Relaxed structures from a DFT study of SiHF adsorbed on Mo(111)

They can include metastable forms and reference structures, such as a clean host or a free molecule. Learned potentials proposed many of the starting structures, and made any amorphous part.

A slab (FHMo84Si), relaxed in rev-vdW-DF2 with the first 42 atoms held:
87
Lattice="11.7814 0 0 -5.8907 10.203 0 0 0 25" pbc="T T F"
Mo 9.257 0.486 6
Mo 1.683 1.943 6
Mo 5.891 3.401 6
Mo -1.683 4.859 6
Mo 2.525 6.316 6
Mo 6.732 7.774 6
Mo -0.841 9.231 6
Mo 6.732 0.972 6.909
Mo -0.841 2.429 6.909
Mo 3.366 3.887 6.909
Mo 7.574 5.344 6.909
Mo 0 6.802 6.909
Mo 4.208 8.26 6.909
Mo -3.366 9.717 6.909
Mo 0 0 7.818
Mo 4.208 1.458 7.818
Mo 8.415 2.915 7.818
Mo 0.842 4.373 7.818
Mo 5.049 5.83 7.818
Mo -2.525 7.288 7.818
Mo 1.683 8.745 7.818
Mo 9.257 0.486 8.727
Mo 1.683 1.943 8.727
Mo 5.891 3.401 8.727
Mo -1.683 4.859 8.727
Mo 2.525 6.316 8.727
Mo 6.732 7.774 8.727
Mo -0.841 9.231 8.727
Mo 6.732 0.972 9.636
Mo -0.841 2.429 9.636
Mo 3.366 3.887 9.636
Mo 7.574 5.344 9.636
Mo 0 6.802 9.636
Mo 4.208 8.26 9.636
Mo -3.366 9.717 9.636
Mo 0 0 10.545
Mo 4.208 1.458 10.545
Mo 8.415 2.915 10.545
Mo 0.842 4.373 10.545
Mo 5.049 5.83 10.545
Mo -2.525 7.288 10.545
Mo 1.683 8.745 10.545
Mo -0.844 9.231 11.445
Mo 9.261 0.489 11.467
Mo 1.685 1.946 11.469
Mo 5.891 3.402 11.468
Mo -1.684 4.856 11.467
Mo 2.526 6.315 11.47
Mo 6.727 7.777 11.469
Mo 6.735 0.971 12.394
Mo -0.844 2.424 12.404
Mo 3.361 3.885 12.407
Mo 7.571 5.336 12.395
Mo 0.003 6.794 12.397
Mo 4.21 8.259 12.401
Mo -3.374 9.715 12.395
Mo 4.211 1.457 13.277
Mo 8.401 2.907 13.301
Mo 0.832 4.381 13.292
Mo 5.048 5.832 13.295
Mo -2.535 7.277 13.276
Mo 1.683 8.75 13.267
Mo -5.885 10.202 13.299
Mo -0.841 9.215 14.149
Mo 9.254 0.463 14.286
Mo 1.688 1.957 14.295
Mo 5.864 3.401 14.291
Mo -1.705 4.858 14.28
Mo 2.524 6.341 14.287
Mo 6.75 7.767 14.294
Mo -0.851 2.426 15.02
Mo 3.348 3.915 15.029
Mo 7.568 5.339 15.026
Mo -0.008 6.786 15.028
Mo 4.208 8.26 15.03
Mo -3.371 9.714 15.04
Mo 6.741 0.979 15.053
Mo 0.824 4.382 15.747
Mo 5.048 5.837 15.747
Mo -0.001 0.008 15.753
Mo 4.215 1.418 15.768
Mo 8.41 2.924 15.76
Mo -2.549 7.248 15.801
Mo 1.663 8.733 15.826
Si -0.786 9.389 16.657
H 0.62 8.933 17.41
F -1.667 8.273 17.685

A slab (FHMo84Si), relaxed in rev-vdW-DF2 with the first 42 atoms held:
87
Lattice="11.7814 0 0 -5.8907 10.203 0 0 0 25" pbc="T T F"
Mo 9.257 0.486 6
Mo 1.683 1.943 6
Mo 5.891 3.401 6
Mo -1.683 4.859 6
Mo 2.525 6.316 6
Mo 6.732 7.774 6
Mo -0.841 9.231 6
Mo 6.732 0.972 6.909
Mo -0.841 2.429 6.909
Mo 3.366 3.887 6.909
Mo 7.574 5.344 6.909
Mo 0 6.802 6.909
Mo 4.208 8.26 6.909
Mo -3.366 9.717 6.909
Mo 0 0 7.818
Mo 4.208 1.458 7.818
Mo 8.415 2.915 7.818
Mo 0.842 4.373 7.818
Mo 5.049 5.83 7.818
Mo -2.525 7.288 7.818
Mo 1.683 8.745 7.818
Mo 9.257 0.486 8.727
Mo 1.683 1.943 8.727
Mo 5.891 3.401 8.727
Mo -1.683 4.859 8.727
Mo 2.525 6.316 8.727
Mo 6.732 7.774 8.727
Mo -0.841 9.231 8.727
Mo 6.732 0.972 9.636
Mo -0.841 2.429 9.636
Mo 3.366 3.887 9.636
Mo 7.574 5.344 9.636
Mo 0 6.802 9.636
Mo 4.208 8.26 9.636
Mo -3.366 9.717 9.636
Mo 0 0 10.545
Mo 4.208 1.458 10.545
Mo 8.415 2.915 10.545
Mo 0.842 4.373 10.545
Mo 5.049 5.83 10.545
Mo -2.525 7.288 10.545
Mo 1.683 8.745 10.545
Mo 2.525 6.316 11.438
Mo 9.254 0.487 11.467
Mo 1.676 1.942 11.483
Mo 5.893 3.396 11.466
Mo -1.684 4.86 11.469
Mo 6.737 7.775 11.465
Mo -0.846 9.235 11.47
Mo 6.724 0.97 12.406
Mo -0.845 2.425 12.405
Mo 3.377 3.878 12.383
Mo 7.578 5.342 12.396
Mo -0.01 6.798 12.391
Mo 4.212 8.263 12.384
Mo -3.367 9.71 12.404
Mo 4.193 1.473 13.3
Mo 8.411 2.915 13.294
Mo 0.833 4.373 13.288
Mo 5.06 5.825 13.274
Mo -2.52 7.283 13.308
Mo 1.668 8.745 13.284
Mo 5.872 10.186 13.301
Mo 2.537 6.315 14.101
Mo 9.23 0.482 14.281
Mo 1.656 1.925 14.307
Mo 5.89 3.418 14.29
Mo -1.679 4.853 14.301
Mo 6.718 7.748 14.279
Mo -0.844 9.247 14.296
Mo 6.706 0.994 15.035
Mo -0.88 2.397 15.027
Mo 7.565 5.342 15.03
Mo 4.188 8.241 15.039
Mo -3.386 9.701 15.019
Mo 3.378 3.931 15.053
Mo -0.018 6.806 15.066
Mo 4.175 1.446 15.752
Mo 8.402 2.918 15.751
Mo 0.858 4.383 15.781
Mo 5.084 5.829 15.827
Mo -2.559 7.29 15.769
Mo 1.687 8.715 15.777
Mo 5.847 10.168 15.76
H 2.254 2.774 16.112
Si 2.394 6.338 16.613
F 3.768 6.067 17.703

A slab (FHMo84Si), relaxed in rev-vdW-DF2 with the first 42 atoms held:
87
Lattice="11.7814 0 0 -5.8907 10.203 0 0 0 25" pbc="T T F"
Mo 9.257 0.486 6
Mo 1.683 1.943 6
Mo 5.891 3.401 6
Mo -1.683 4.859 6
Mo 2.525 6.316 6
Mo 6.732 7.774 6
Mo -0.841 9.231 6
Mo 6.732 0.972 6.909
Mo -0.841 2.429 6.909
Mo 3.366 3.887 6.909
Mo 7.574 5.344 6.909
Mo 0 6.802 6.909
Mo 4.208 8.26 6.909
Mo -3.366 9.717 6.909
Mo 0 0 7.818
Mo 4.208 1.458 7.818
Mo 8.415 2.915 7.818
Mo 0.842 4.373 7.818
Mo 5.049 5.83 7.818
Mo -2.525 7.288 7.818
Mo 1.683 8.745 7.818
Mo 9.257 0.486 8.727
Mo 1.683 1.943 8.727
Mo 5.891 3.401 8.727
Mo -1.683 4.859 8.727
Mo 2.525 6.316 8.727
Mo 6.732 7.774 8.727
Mo -0.841 9.231 8.727
Mo 6.732 0.972 9.636
Mo -0.841 2.429 9.636
Mo 3.366 3.887 9.636
Mo 7.574 5.344 9.636
Mo 0 6.802 9.636
Mo 4.208 8.26 9.636
Mo -3.366 9.717 9.636
Mo 0 0 10.545
Mo 4.208 1.458 10.545
Mo 8.415 2.915 10.545
Mo 0.842 4.373 10.545
Mo 5.049 5.83 10.545
Mo -2.525 7.288 10.545
Mo 1.683 8.745 10.545
Mo 9.258 0.483 11.461
Mo 1.678 1.946 11.466
Mo 5.888 3.409 11.461
Mo -1.682 4.86 11.468
Mo 2.524 6.314 11.467
Mo 6.734 7.775 11.472
Mo -0.843 9.227 11.467
Mo 6.729 0.971 12.319
Mo -0.847 2.431 12.399
Mo 3.362 3.878 12.399
Mo 7.577 5.336 12.4
Mo 0.003 6.799 12.407
Mo 4.206 8.253 12.404
Mo -3.367 9.719 12.405
Mo -0.001 0.004 13.296
Mo 4.207 1.457 13.279
Mo 8.402 2.903 13.282
Mo 0.835 4.371 13.299
Mo 5.045 5.83 13.297
Mo -2.536 7.287 13.299
Mo 1.68 8.744 13.293
Mo 9.263 0.499 14.244
Mo 5.885 3.395 14.237
Mo 1.685 1.939 14.289
Mo -1.704 4.839 14.281
Mo 2.517 6.315 14.296
Mo 6.72 7.776 14.293
Mo -0.865 9.225 14.257
Mo 6.742 0.94 14.977
Mo -0.88 2.434 15.033
Mo 3.375 3.867 15.029
Mo 7.577 5.306 15.028
Mo -0.005 6.81 15.028
Mo 4.189 8.27 15.029
Mo -3.357 9.732 15.04
Mo -0.001 0.006 15.743
Mo 0.832 4.364 15.742
Mo 5.043 5.829 15.739
Mo -2.531 7.28 15.741
Mo 4.25 1.481 15.815
Mo 8.392 2.919 15.838
Mo 1.681 8.797 15.771
Si 6.342 1.096 17.392
F 7.401 2.404 17.867
H 6.489 0.219 18.607
